Relaxed structures: P42/nmc HgI2(001) on Pmn21 Te2SO7(010)

2 cells of HgI2(001) on 1 of Te2SO7(010), with [100] along [001]; the film is strained by +4.4% and +0.2% in the plane and −3.1% along its normal. The learned potential PET-MAD placed the film on the substrate, for up to three pairs of terminations. DFT then relaxed up to 6 Å on each side of the interface, with the rest of the substrate held and the rest of the film rigid, and the same atoms of each slab alone.

The interface (8 Hg, 16 I, 42 O, 6 S and 12 Te atoms), relaxed in r2SCAN+rVV10:
84
Lattice="4.5979 0 0 0 8.8242 0 0 0 60.48" pbc="T T F"
O 0.319 4.415 7.017
S 4.328 4.416 8.304
O 3.463 3.195 8.519
O 3.466 5.638 8.522
O 0.731 4.413 9.435
Te 2.303 2.673 10.288
Te 2.296 6.148 10.296
O 3.974 1.97 10.903
O 3.965 6.855 10.91
O 2.817 4.411 10.957
O 1.686 2.403 12.211
O 1.678 6.41 12.217
O 0.513 8.822 12.247
Te 4.594 1.777 12.817
Te 4.589 7.047 12.823
O 0.136 4.412 13.815
O 3.021 0 13.944
O 1.102 1.22 14.735
O 1.102 7.604 14.735
S 1.938 0 14.94
S 4.237 4.412 15.185
O 3.401 3.192 15.391
O 3.401 5.632 15.391
O 0.722 4.412 16.181
O 2.435 0 16.311
Te 2.282 2.643 17.288
Te 2.282 6.181 17.288
O 4.002 2.091 17.873
O 2.716 4.412 17.897
O 4.002 6.733 17.873
O 0.418 0 19.159
O 1.703 2.321 19.183
O 1.703 6.503 19.183
Te 4.58 1.769 19.768
Te 4.58 7.055 19.768
O 0.136 4.412 20.745
O 3.021 0 20.875
O 1.102 1.22 21.666
O 1.102 7.604 21.666
S 1.938 0 21.87
S 4.237 4.412 22.116
O 3.401 3.192 22.321
O 3.401 5.632 22.321
O 0.722 4.412 23.112
O 2.436 0 23.245
Te 2.286 2.639 24.233
Te 2.284 6.182 24.233
O 3.973 2.017 24.84
O 2.788 4.411 24.811
O 3.97 6.805 24.841
O 1.662 2.431 26.136
O 1.66 6.386 26.136
O 0.495 8.821 26.076
Te 4.594 1.731 26.744
Te 4.592 7.088 26.745
O 3.035 8.821 27.594
O 1.167 1.215 28.509
O 1.167 7.602 28.509
S 2.028 8.821 28.728
O 2.627 8.821 30.014
I 0.158 2.208 31.851
I 0.16 6.606 31.851
Hg 2.468 2.213 33.513
Hg 2.47 6.608 33.513
I 2.43 4.41 35.285
I 2.423 8.822 35.263
I 0.133 2.203 37.913
I 0.133 6.615 37.913
Hg 0.128 4.409 39.681
Hg 0.128 8.821 39.681
I 2.429 4.411 41.346
I 2.429 8.823 41.346
I 0.131 2.204 44.007
I 0.131 6.616 44.007
Hg 2.429 2.202 45.672
Hg 2.429 6.614 45.672
I 2.429 4.408 47.44
I 2.429 8.82 47.44
I 0.138 2.2 50.037
I 0.138 6.612 50.037
Hg 0.135 4.407 51.809
Hg 0.135 8.819 51.809
I 2.439 0.015 53.468
I 2.439 4.427 53.468

The strained slab of P42/nmc HgI2(001) alone (8 Hg and 16 I atoms), relaxed in r2SCAN+rVV10:
24
Lattice="4.5979 0 0 0 8.8242 0 0 0 35.84" pbc="T T F"
I 0.128 2.203 7.126
I 0.126 6.62 7.126
Hg 2.42 2.202 8.79
Hg 2.42 6.616 8.79
I 2.439 4.411 10.553
I 2.44 8.823 10.562
I 0.128 2.202 13.159
I 0.128 6.614 13.159
Hg 0.123 4.407 14.927
Hg 0.123 8.819 14.927
I 2.424 4.409 16.592
I 2.424 8.821 16.592
I 0.126 2.202 19.253
I 0.126 6.614 19.253
Hg 2.424 2.201 20.918
Hg 2.424 6.613 20.918
I 2.424 4.407 22.686
I 2.424 8.819 22.686
I 0.133 2.199 25.283
I 0.133 6.611 25.283
Hg 0.13 4.405 27.055
Hg 0.13 8.817 27.055
I 2.434 0.014 28.714
I 2.434 4.426 28.714
